Relaxed structures: Pnma BaBr2(001) on Immm Rb2PtS2(011)

4 cells of BaBr2(001) on 7 of Rb2PtS2(011), with [100] along [31-1]; the film is strained by +0.0% and −4.6% in the plane and +2.4% along its normal. The learned potential PET-MAD placed the film on the substrate, for up to three pairs of terminations. DFT then relaxed up to 6 Å on each side of the interface, with the rest of the substrate held and the rest of the film rigid, and the same atoms of each slab alone.

The interface (32 Ba, 64 Br, 28 Pt, 56 Rb and 56 S atoms), relaxed in r2SCAN+rVV10:
236
Lattice="-5.4622 -6.0955 0 14.566 -12.191 0 0 0 56" pbc="T T F"
Rb 9.101 -16.62 6.974
Rb -0.003 -10.524 6.974
Rb 3.639 -10.524 6.974
Rb 7.28 -10.524 6.974
Rb 10.922 -10.524 6.974
Rb -1.824 -4.429 6.974
Rb 1.818 -4.429 6.974
S 7.278 -13.902 7.48
S 10.919 -13.902 7.48
S -1.826 -7.806 7.48
S 1.816 -7.806 7.48
S 5.457 -7.806 7.48
S 9.099 -7.806 7.48
S -0.005 -1.711 7.48
Pt 5.456 -13.007 8.712
Pt 9.098 -13.007 8.712
Pt 12.739 -13.007 8.712
Pt -3.648 -6.911 8.712
Pt -0.006 -6.911 8.712
Pt 3.635 -6.911 8.712
Pt 7.277 -6.911 8.712
S 9.098 -18.162 9.919
S 3.635 -12.067 9.919
S 7.277 -12.067 9.919
S 10.918 -12.067 9.919
S -1.827 -5.971 9.919
S 1.815 -5.971 9.919
S 5.456 -5.971 9.919
Rb 7.279 -15.4 10.538
Rb 10.921 -15.4 10.538
Rb 1.817 -9.305 10.538
Rb 5.459 -9.305 10.538
Rb 9.1 -9.305 10.538
Rb -0.004 -3.21 10.538
Rb 3.638 -3.21 10.538
Rb 5.462 -12.324 12.74
Rb 9.104 -12.324 12.74
Rb 12.745 -12.324 12.74
Rb -3.642 -6.228 12.74
Rb 0 -6.228 12.74
Rb 3.642 -6.228 12.74
Rb 7.283 -6.228 12.74
S 9.104 -15.657 13.312
S 0 -9.562 13.312
S 3.641 -9.562 13.312
S 7.283 -9.562 13.312
S 10.925 -9.562 13.312
S -1.821 -3.466 13.312
S 1.821 -3.466 13.312
Pt 7.283 -14.748 14.538
Pt 10.924 -14.748 14.538
Pt -1.821 -8.652 14.538
Pt 1.821 -8.652 14.538
Pt 5.462 -8.652 14.538
Pt 9.104 -8.652 14.538
Pt 0 -2.557 14.538
S 5.462 -13.838 15.764
S 9.104 -13.838 15.764
S 12.745 -13.838 15.764
S 0 -7.743 15.764
S 3.641 -7.743 15.764
S 7.283 -7.743 15.764
S 1.821 -1.647 15.764
Rb 9.104 -17.172 16.336
Rb 3.642 -11.077 16.336
Rb 7.283 -11.077 16.336
Rb 10.924 -11.077 16.336
Rb -1.821 -4.981 16.336
Rb 1.821 -4.981 16.336
Rb 5.462 -4.981 16.336
Rb 7.283 -14.093 18.573
Rb 10.924 -14.093 18.573
Rb -1.821 -7.997 18.573
Rb 1.821 -7.997 18.573
Rb 5.462 -7.997 18.573
Rb 9.104 -7.997 18.573
Rb 0 -1.902 18.573
S 1.821 -11.331 19.145
S 5.462 -11.331 19.145
S 9.104 -11.331 19.145
S 12.745 -11.331 19.145
S -3.641 -5.236 19.145
S 0 -5.236 19.145
S 3.642 -5.236 19.145
Pt 9.104 -16.517 20.371
Pt 0 -10.422 20.371
Pt 3.641 -10.422 20.371
Pt 7.283 -10.422 20.371
Pt 10.924 -10.422 20.371
Pt -1.821 -4.326 20.371
Pt 1.821 -4.326 20.371
S 7.283 -15.608 21.597
S 10.924 -15.608 21.597
S 1.821 -9.512 21.597
S 5.462 -9.512 21.597
S 9.104 -9.512 21.597
S 0 -3.417 21.597
S 3.641 -3.417 21.597
Rb 5.462 -12.846 22.169
Rb 9.104 -12.846 22.169
Rb 12.745 -12.846 22.169
Rb -3.641 -6.75 22.169
Rb 0 -6.75 22.169
Rb 3.641 -6.75 22.169
Rb 7.283 -6.75 22.169
Rb -1.824 -3.665 24.337
Rb 9.077 -15.859 24.394
Rb 10.955 -9.798 24.443
Rb 3.618 -9.749 24.377
Rb 7.3 -9.739 24.378
Rb 1.862 -3.71 24.408
Rb 0.002 -9.808 24.482
S 3.678 -13.028 24.928
S 0.023 -0.869 24.879
S 10.91 -13.189 24.979
S 7.319 -13.06 24.977
S 1.816 -6.99 25.041
S 5.418 -7.039 25.021
S -1.802 -6.929 24.971
Pt 12.741 -12.283 26.179
Pt 9.147 -12.21 26.221
Pt 5.492 -12.105 26.168
Pt 7.286 -6.147 26.217
Pt -3.653 -6.034 26.168
Pt 0.003 -6.042 26.248
Pt 3.638 -6.169 26.336
S 9.02 -17.405 27.405
S 3.635 -11.267 27.371
S 7.37 -11.189 27.41
S -1.842 -5.108 27.398
S 10.995 -11.465 27.537
S 5.48 -5.419 27.609
S 1.824 -5.25 27.613
Rb 0.035 -2.543 27.573
Rb 5.47 -8.779 27.836
Rb 9.351 -8.499 27.796
Rb 10.851 -14.86 27.942
Rb 1.644 -8.697 27.981
Rb -1.862 -8.272 28.035
Rb 7.418 -14.318 28.212
Ba 12.873 -12.1 30.3
Br -4.205 -7.124 30.302
Br 7.999 -7.118 30.448
Br 11.246 -9.535 30.671
Ba 4.933 -6.639 30.752
Br 4.331 -3.654 30.761
Br 9.475 -15.694 30.913
Br 2.75 -9.263 30.967
Br 6.133 -12.347 31.129
Ba 1.138 -4.03 31.112
Br -0.925 -6.313 31.23
Ba 8.29 -10.181 31.281
Br -1.54 -2.73 32.283
Br 9.978 -12.435 32.583
Br 5.832 -9.012 32.784
Br 2.554 -6.181 32.801
Ba 3.821 -11.478 33.146
Ba -3.353 -5.299 33.134
Ba 7.541 -14.437 33.246
Ba 0.345 -8.396 33.274
Br 13.402 -11.594 33.718
Br 6.066 -5.538 33.745
Br 9.562 -8.684 33.912
Br 2.252 -2.549 33.859
Br 10.597 -14.693 35.313
Br 6.955 -11.645 35.313
Br 3.314 -8.597 35.313
Br -0.328 -5.55 35.313
Ba 10.288 -11.449 35.806
Ba 6.646 -8.401 35.806
Ba 3.005 -5.353 35.806
Ba -0.637 -2.306 35.806
Br 6.99 -15.148 36.312
Br 3.348 -12.1 36.312
Br -0.293 -9.052 36.312
Br -3.935 -6.004 36.312
Br 12.691 -12.299 37.777
Br 9.05 -9.251 37.777
Br 5.408 -6.204 37.777
Br 1.767 -3.156 37.777
Ba 9.393 -15.998 38.281
Ba 5.752 -12.95 38.281
Ba 2.11 -9.902 38.281
Ba -1.531 -6.854 38.281
Br 9.083 -12.754 38.772
Br 5.442 -9.707 38.772
Br 1.8 -6.659 38.772
Br -1.841 -3.611 38.772
Br 6.351 -15.798 40.397
Br 2.71 -12.75 40.397
Br -0.932 -9.703 40.397
Br -4.573 -6.655 40.397
Ba 12.124 -12.945 40.888
Ba 8.483 -9.897 40.888
Ba 4.841 -6.849 40.888
Ba 1.2 -3.802 40.888
Br 9.959 -15.341 41.39
Br 6.317 -12.293 41.39
Br 2.676 -9.245 41.39
Br -0.966 -6.197 41.39
Br 9.721 -12.095 42.856
Br 6.079 -9.047 42.856
Br 2.438 -6 42.856
Br -1.204 -2.952 42.856
Ba 7.554 -14.491 43.36
Ba 3.913 -11.443 43.36
Ba 0.271 -8.395 43.36
Ba -3.37 -5.348 43.36
Br 13.328 -11.639 43.85
Br 9.687 -8.591 43.85
Br 6.045 -5.544 43.85
Br 2.404 -2.496 43.85
Br 10.576 -14.681 45.458
Br 6.934 -11.634 45.458
Br 3.293 -8.586 45.458
Br -0.349 -5.538 45.458
Ba 10.25 -11.455 46.108
Ba 6.608 -8.407 46.108
Ba 2.967 -5.359 46.108
Ba -0.675 -2.312 46.108
Br 6.932 -15.201 46.394
Br 3.291 -12.153 46.394
Br -0.351 -9.105 46.394
Br -3.992 -6.058 46.394
Ba 9.389 -15.985 48.209
Ba 5.747 -12.937 48.209
Br 12.685 -12.307 48.18
Ba 2.106 -9.889 48.209
Br 9.044 -9.259 48.18
Ba -1.536 -6.841 48.209
Br 5.402 -6.212 48.18
Br 1.761 -3.164 48.18
Br 8.824 -12.996 48.971
Br 5.183 -9.949 48.971
Br 1.541 -6.901 48.971
Br -2.1 -3.853 48.971

The strained slab of Pnma BaBr2(001) alone (32 Ba and 64 Br atoms), relaxed in r2SCAN+rVV10:
96
Lattice="-5.4622 -6.0955 0 14.566 -12.191 0 0 0 33.6" pbc="T T F"
Br 0.272 -1.572 6.855
Br 10.931 -10.339 6.952
Br 7.902 -7.034 8.166
Br 4.217 -3.91 8.165
Ba 12.745 -12.256 8.557
Ba 8.451 -10.114 8.777
Br 2.614 -9.338 8.849
Ba 4.802 -6.929 8.842
Ba 1.055 -3.859 8.766
Br 9.444 -15.965 8.901
Br 6.301 -12.558 8.937
Br -1.161 -6.24 8.941
Br 10.006 -12.33 10.418
Br -1.406 -2.734 10.43
Br 5.992 -9.234 10.62
Br 2.306 -6.116 10.619
Ba 3.822 -11.577 10.855
Ba 0.162 -8.483 10.861
Ba 7.674 -14.406 11.14
Ba -3.285 -5.223 11.129
Br 2.275 -2.471 11.549
Br 9.718 -8.734 11.551
Br 5.985 -5.615 11.608
Br 13.374 -11.589 11.768
Br 10.606 -14.701 13.157
Br 6.964 -11.653 13.157
Br 3.323 -8.606 13.157
Br -0.319 -5.558 13.157
Ba 10.297 -11.457 13.65
Ba 6.655 -8.409 13.65
Ba 3.014 -5.362 13.65
Ba -0.628 -2.314 13.65
Br 6.999 -15.156 14.156
Br 3.357 -12.108 14.156
Br -0.284 -9.061 14.156
Br -3.926 -6.013 14.156
Br 12.701 -12.307 15.62
Br 9.059 -9.26 15.62
Br 5.418 -6.212 15.62
Br 1.776 -3.164 15.62
Ba 9.402 -16.006 16.125
Ba 5.761 -12.958 16.125
Ba 2.119 -9.911 16.125
Ba -1.522 -6.863 16.125
Br 9.092 -12.763 16.616
Br 5.451 -9.715 16.616
Br 1.809 -6.667 16.616
Br -1.832 -3.619 16.616
Br 6.36 -15.806 18.241
Br 2.719 -12.759 18.241
Br -0.923 -9.711 18.241
Br -4.564 -6.663 18.241
Ba 12.134 -12.953 18.732
Ba 8.492 -9.906 18.732
Ba 4.851 -6.858 18.732
Ba 1.209 -3.81 18.732
Br 9.968 -15.349 19.234
Br 6.326 -12.301 19.234
Br 2.685 -9.254 19.234
Br -0.957 -6.206 19.234
Br 9.73 -12.103 20.7
Br 6.088 -9.056 20.7
Br 2.447 -6.008 20.7
Br -1.195 -2.96 20.7
Ba 7.564 -14.499 21.204
Ba 3.922 -11.451 21.204
Ba 0.281 -8.404 21.204
Ba -3.361 -5.356 21.204
Br 13.337 -11.648 21.694
Br 9.696 -8.6 21.694
Br 6.054 -5.552 21.694
Br 2.413 -2.504 21.694
Br 10.585 -14.69 23.302
Br 6.944 -11.642 23.302
Br 3.302 -8.594 23.302
Br -0.339 -5.547 23.302
Ba 10.259 -11.463 23.951
Ba 6.617 -8.415 23.951
Ba 2.976 -5.368 23.951
Ba -0.666 -2.32 23.951
Br 6.942 -15.209 24.238
Br 3.3 -12.162 24.238
Br -0.341 -9.114 24.238
Br -3.983 -6.066 24.238
Br 12.694 -12.316 26.024
Br 9.053 -9.268 26.024
Br 5.411 -6.22 26.024
Br 1.77 -3.172 26.024
Ba 9.398 -15.993 26.053
Ba 5.756 -12.945 26.053
Ba 2.115 -9.897 26.053
Ba -1.527 -6.85 26.053
Br 8.834 -13.005 26.815
Br 5.192 -9.957 26.815
Br 1.551 -6.909 26.815
Br -2.091 -3.862 26.815
